Relaxed structures from a DFT study of S substituting for Si at the coincidence interface of tetragonal MoSi2(110) with Ru(0001)

They can include metastable forms and reference structures, such as a clean host or a free molecule. Learned potentials proposed many of the starting structures, and made any amorphous part.

A slab (Mo42Ru76SSi83), relaxed in r2SCAN with the first 40 atoms held:
202
Lattice="11.2827 3.9183 0 2.2264 11.755 0 0 0 32.8" pbc="T T F"
Ru 11.174 4.045 12.641
Ru 4.517 6.763 12.632
Ru 7.718 11.385 12.621
Ru 8.414 4.146 12.697
Ru 5.794 4.339 12.726
Ru 3.049 4.601 12.699
Ru 10.044 6.391 12.733
Ru 10.327 11.201 12.713
Ru 9.198 13.716 12.724
Ru 4.152 2.087 12.823
Ru 1.459 2.294 12.751
Ru 1.868 7.049 12.75
Ru 11.603 8.72 12.773
Ru 8.821 8.961 12.766
Ru 7.291 6.722 12.864
Ru 6.128 9.218 12.923
Ru 3.401 9.275 12.852
Ru 4.854 11.588 12.882
Ru 11.992 13.379 12.906
Si 9.343 4.796 14.847
Si 4.746 4.825 14.857
Si 2.537 6.048 14.893
Si 11.501 6.079 14.883
Si 4.74 10 14.894
Si 9.266 10.03 14.899
Si 9.257 12.56 14.854
Si 2.491 0.957 14.975
Mo 2.497 3.477 15.039
Mo 4.809 7.426 15.013
Si 2.464 8.647 14.961
Si 7.117 8.63 14.982
Mo 2.495 11.251 15.018
Mo 6.958 11.342 15.02
Mo 11.532 11.267 15.026
Si 4.84 2.19 15.078
Mo 7.038 3.479 15.077
Si 7.064 5.976 15.079
Mo 9.29 7.379 15.06
Si 11.446 14.008 15.076
Si 11.501 8.676 15.174
S 7.408 8.237 4.733
Ru 1.37 0.726 6.514
Ru 5.644 2.795 6.51
Ru 2.917 2.999 6.501
Ru 9.917 4.861 6.521
Ru 7.187 5.018 6.51
Ru 4.443 5.25 6.517
Ru 1.712 5.485 6.508
Ru 11.463 7.13 6.508
Ru 8.689 7.351 6.465
Ru 6.021 7.559 6.476
Ru 3.247 7.747 6.513
Ru 10.314 9.622 6.503
Ru 7.522 9.771 6.471
Ru 4.748 10.049 6.497
Ru 2.057 10.232 6.509
Ru 11.811 11.871 6.505
Ru 9.079 12.088 6.521
Ru 6.324 12.287 6.513
Ru 10.598 14.33 6.508
Ru 4.203 2.1 8.541
Ru 1.483 2.32 8.54
Ru 11.223 3.956 8.539
Ru 8.482 4.162 8.543
Ru 5.769 4.371 8.539
Ru 3.011 4.568 8.527
Ru 10.046 6.447 8.544
Ru 7.295 6.649 8.546
Ru 4.548 6.849 8.548
Ru 1.83 7.067 8.544
Ru 11.568 8.702 8.524
Ru 8.845 8.917 8.537
Ru 6.083 9.128 8.54
Ru 3.367 9.333 8.526
Ru 10.388 11.176 8.525
Ru 4.913 11.587 8.535
Ru 11.926 13.45 8.549
Ru 9.188 13.665 8.544
Ru 7.631 11.407 8.554
Ru 1.383 0.717 10.645
Ru 2.902 3.001 10.636
Ru 9.89 4.872 10.583
Ru 4.454 5.24 10.573
Ru 8.727 7.339 10.63
Ru 3.264 7.776 10.643
Ru 7.508 9.793 10.633
Ru 11.797 11.869 10.64
Ru 9.092 12.089 10.579
Ru 5.61 2.783 10.662
Ru 7.181 5.116 10.666
Ru 1.713 5.489 10.663
Ru 11.457 7.134 10.676
Ru 5.982 7.549 10.651
Ru 10.26 9.595 10.674
Ru 4.787 10.015 10.658
Ru 2.067 10.213 10.678
Ru 6.316 12.278 10.674
Ru 10.645 14.315 10.666
Si 3.641 4.119 17.244
Si 3.654 6.744 17.221
Mo 3.635 9.337 17.249
Si 5.879 10.653 17.227
Si 10.404 10.653 17.245
Si 3.61 11.944 17.232
Si 12.649 11.949 17.249
Si 8.12 11.954 17.229
Mo 3.637 1.512 17.256
Si 1.381 2.814 17.253
Si 5.925 2.825 17.282
Si 8.166 4.116 17.25
Mo 1.394 5.431 17.265
Mo 5.892 5.432 17.268
Mo 10.423 5.418 17.27
Si 8.167 6.733 17.268
Si 5.894 8.04 17.25
Si 10.38 8.025 17.302
Mo 8.137 9.357 17.255
Mo 10.392 13.242 17.261
Si 12.666 14.565 17.26
Si 4.763 2.153 19.518
Mo 2.516 3.467 19.518
Mo 7.036 3.463 19.521
Si 4.781 4.781 19.525
Si 9.299 4.775 19.517
Si 2.506 6.077 19.53
Si 7.012 6.072 19.52
Si 11.532 6.067 19.512
Mo 4.763 7.383 19.518
Mo 9.276 7.386 19.526
Si 2.516 8.693 19.512
Si 7.025 8.7 19.514
Si 11.551 8.698 19.522
Si 4.747 9.988 19.512
Si 9.258 9.993 19.522
Mo 2.495 11.299 19.518
Mo 7.009 11.304 19.517
Mo 11.528 11.299 19.522
Si 4.756 12.611 19.518
Si 9.274 12.61 19.521
Si 11.51 13.902 19.513
Mo 3.649 1.508 21.774
Si 1.393 2.816 21.777
Si 5.915 2.816 21.781
Si 3.636 4.117 21.78
Si 8.154 4.115 21.784
Mo 1.375 5.423 21.771
Mo 5.906 5.415 21.775
Mo 10.416 5.421 21.77
Si 3.647 6.738 21.805
Si 8.153 6.731 21.795
Si 5.88 8.03 21.778
Si 10.398 8.031 21.782
Mo 3.626 9.35 21.772
Mo 8.137 9.338 21.785
Si 5.887 10.65 21.788
Si 10.405 10.65 21.786
Si 3.617 11.944 21.781
Si 8.129 11.95 21.781
Si 12.648 11.949 21.782
Mo 10.393 13.258 21.776
Si 12.657 14.567 21.779
Mo 2.512 3.469 24.015
Mo 7.039 3.465 24.024
Mo 4.729 7.363 23.98
Mo 9.292 7.366 24.018
Mo 2.503 11.293 24.018
Mo 7.009 11.323 24.021
Mo 11.513 11.297 24.026
Si 4.767 2.164 24.055
Si 4.792 4.791 24.069
Si 9.307 4.77 24.058
Si 2.485 6.069 24.061
Si 6.998 6.098 24.097
Si 11.533 6.063 24.051
Si 2.526 8.694 24.068
Si 7.008 8.684 24.093
Si 11.536 8.693 24.055
Si 4.766 9.958 24.092
Si 9.233 9.974 24.073
Si 4.766 12.62 24.058
Si 9.277 12.616 24.069
Si 11.512 13.897 24.064
Mo 3.659 1.556 26.209
Mo 1.346 5.428 26.206
Mo 10.449 5.381 26.207
Mo 5.922 5.46 26.243
Mo 3.677 9.338 26.238
Mo 8.098 9.313 26.227
Mo 10.398 13.253 26.224
Si 1.411 2.834 26.273
Si 5.931 2.9 26.282
Si 3.6 4.148 26.278
Si 8.165 4.102 26.28
Si 3.652 6.745 26.263
Si 8.222 6.703 26.322
Si 10.369 7.987 26.296
Si 10.361 10.623 26.274
Si 5.907 10.723 26.327
Si 3.637 11.946 26.273
Si 8.098 11.948 26.292
Si 12.639 11.926 26.278
Si 12.74 14.534 26.277

A slab (Mo42Ru76SSi83), relaxed in r2SCAN with the first 40 atoms held:
202
Lattice="11.2827 3.9183 0 2.2264 11.755 0 0 0 32.8" pbc="T T F"
Ru 11.174 4.045 12.641
Ru 4.517 6.763 12.632
Ru 7.718 11.385 12.621
Ru 8.414 4.146 12.697
Ru 5.794 4.339 12.726
Ru 3.049 4.601 12.699
Ru 10.044 6.391 12.733
Ru 10.327 11.201 12.713
Ru 9.198 13.716 12.724
Ru 4.152 2.087 12.823
Ru 1.459 2.294 12.751
Ru 1.868 7.049 12.75
Ru 11.603 8.72 12.773
Ru 8.821 8.961 12.766
Ru 7.291 6.722 12.864
Ru 6.128 9.218 12.923
Ru 3.401 9.275 12.852
Ru 4.854 11.588 12.882
Ru 11.992 13.379 12.906
Si 9.343 4.796 14.847
Si 4.746 4.825 14.857
Si 2.537 6.048 14.893
Si 11.501 6.079 14.883
Si 4.74 10 14.894
Si 9.266 10.03 14.899
Si 9.257 12.56 14.854
Si 2.491 0.957 14.975
Mo 2.497 3.477 15.039
Mo 4.809 7.426 15.013
Si 2.464 8.647 14.961
Si 7.117 8.63 14.982
Mo 2.495 11.251 15.018
Mo 6.958 11.342 15.02
Mo 11.532 11.267 15.026
Si 4.84 2.19 15.078
Mo 7.038 3.479 15.077
Si 7.064 5.976 15.079
Mo 9.29 7.379 15.06
Si 11.446 14.008 15.076
Si 11.501 8.676 15.174
Ru 1.372 0.729 6.511
Ru 5.635 2.796 6.507
Ru 2.915 2.999 6.505
Ru 9.909 4.867 6.518
Ru 7.189 5.071 6.51
Ru 4.447 5.258 6.515
Ru 1.715 5.476 6.505
Ru 11.454 7.127 6.506
Ru 8.716 7.33 6.509
Ru 5.991 7.541 6.511
Ru 3.256 7.749 6.511
Ru 10.263 9.6 6.507
Ru 7.521 9.809 6.509
Ru 4.792 10.016 6.5
Ru 2.057 10.22 6.51
Ru 11.8 11.878 6.505
Ru 9.079 12.08 6.518
Ru 6.333 12.277 6.51
Ru 10.61 14.334 6.508
Ru 4.211 2.101 8.541
Ru 1.479 2.312 8.54
Ru 11.229 3.955 8.535
Ru 8.477 4.163 8.547
Ru 5.771 4.367 8.541
Ru 3.005 4.573 8.527
Ru 10.03 6.458 8.531
Ru 7.293 6.657 8.547
Ru 4.568 6.859 8.534
Ru 1.827 7.06 8.541
Ru 11.568 8.707 8.527
Ru 8.835 8.914 8.539
Ru 6.091 9.121 8.54
Ru 3.371 9.335 8.532
Ru 10.39 11.171 8.528
Ru 7.628 11.384 8.539
Ru 4.909 11.585 8.538
Ru 11.926 13.449 8.547
Ru 9.183 13.671 8.54
Ru 1.383 0.717 10.646
Ru 2.902 2.999 10.631
Ru 9.895 4.87 10.579
Ru 4.45 5.242 10.569
Ru 8.72 7.341 10.646
Ru 3.259 7.77 10.639
Ru 7.504 9.788 10.649
Ru 11.8 11.87 10.638
Ru 9.088 12.091 10.573
Ru 5.611 2.781 10.662
Ru 7.18 5.116 10.667
Ru 1.713 5.49 10.664
Ru 11.46 7.13 10.671
Ru 5.987 7.553 10.669
Ru 10.257 9.593 10.675
Ru 4.789 10.015 10.658
Ru 2.063 10.216 10.676
Ru 6.318 12.282 10.669
Ru 10.644 14.311 10.664
Si 3.642 4.12 17.244
Si 3.655 6.745 17.221
Mo 3.636 9.338 17.249
Si 5.88 10.653 17.229
Si 10.404 10.654 17.245
Si 3.611 11.945 17.232
Si 12.65 11.95 17.248
Si 8.12 11.955 17.229
Mo 3.638 1.513 17.256
Si 1.382 2.815 17.253
Si 5.926 2.826 17.282
Si 8.167 4.116 17.251
Mo 1.395 5.432 17.263
Mo 5.893 5.432 17.269
Mo 10.423 5.419 17.27
Si 8.167 6.733 17.268
Si 5.895 8.041 17.251
Si 10.38 8.025 17.3
Mo 8.138 9.358 17.255
Mo 10.393 13.243 17.261
Si 12.667 14.566 17.26
Si 4.765 2.154 19.518
Mo 2.517 3.469 19.517
Mo 7.037 3.464 19.521
Si 4.783 4.782 19.527
Si 9.3 4.776 19.517
Si 2.508 6.078 19.527
Si 7.013 6.073 19.522
Si 11.533 6.068 19.512
Mo 4.766 7.385 19.519
Mo 9.276 7.387 19.526
Si 2.519 8.696 19.513
Si 7.025 8.701 19.516
Si 11.55 8.698 19.516
Si 4.748 9.989 19.514
Si 9.258 9.994 19.523
Mo 2.496 11.301 19.517
Mo 7.01 11.305 19.518
Mo 11.53 11.301 19.52
Si 4.758 12.612 19.519
Si 9.274 12.612 19.521
Si 11.511 13.903 19.512
Mo 3.65 1.51 21.773
Si 1.394 2.816 21.774
Si 5.915 2.818 21.783
Si 3.639 4.117 21.78
Si 8.155 4.118 21.784
Mo 1.375 5.424 21.764
Mo 5.906 5.419 21.78
Mo 10.417 5.423 21.77
Si 3.653 6.742 21.799
Si 8.153 6.733 21.799
Si 5.885 8.034 21.786
Si 10.397 8.032 21.781
Mo 8.139 9.34 21.788
Mo 3.629 9.35 21.776
Si 5.889 10.651 21.793
Si 10.405 10.654 21.78
Si 3.62 11.946 21.779
Si 8.13 11.952 21.783
Si 12.652 11.955 21.778
Mo 10.395 13.262 21.774
Si 12.658 14.57 21.778
Mo 2.513 3.466 24.013
Mo 7.039 3.47 24.022
Si 2.47 6.06 24.001
Mo 4.721 7.359 23.99
Mo 9.297 7.369 24.018
Si 11.535 8.693 24.049
Mo 2.504 11.297 24.012
Mo 7.012 11.328 24.021
Mo 11.52 11.307 24.016
Si 4.77 2.167 24.062
Si 4.794 4.788 24.078
Si 9.304 4.773 24.058
Si 6.998 6.104 24.115
Si 11.533 6.06 24.051
Si 2.526 8.701 24.077
Si 7.016 8.691 24.123
Si 4.769 9.958 24.11
Si 9.246 9.986 24.061
Si 4.766 12.614 24.054
Si 9.28 12.625 24.068
Si 11.517 13.907 24.065
Mo 3.647 1.541 26.207
Mo 1.348 5.422 26.191
Mo 10.443 5.373 26.211
Si 3.549 6.686 26.202
Mo 8.173 9.356 26.233
Mo 10.396 13.282 26.222
Si 1.398 2.828 26.265
Si 5.93 2.931 26.295
Si 3.594 4.107 26.281
Si 8.136 4.132 26.27
Mo 5.894 5.518 26.281
Si 8.217 6.762 26.344
Si 10.383 7.977 26.291
Mo 3.709 9.294 26.277
Si 10.384 10.645 26.256
Si 5.956 10.682 26.347
Si 3.639 11.92 26.26
Si 12.599 11.935 26.283
Si 8.1 11.976 26.287
Si 12.774 14.523 26.284
S 4.8 7.405 27.763
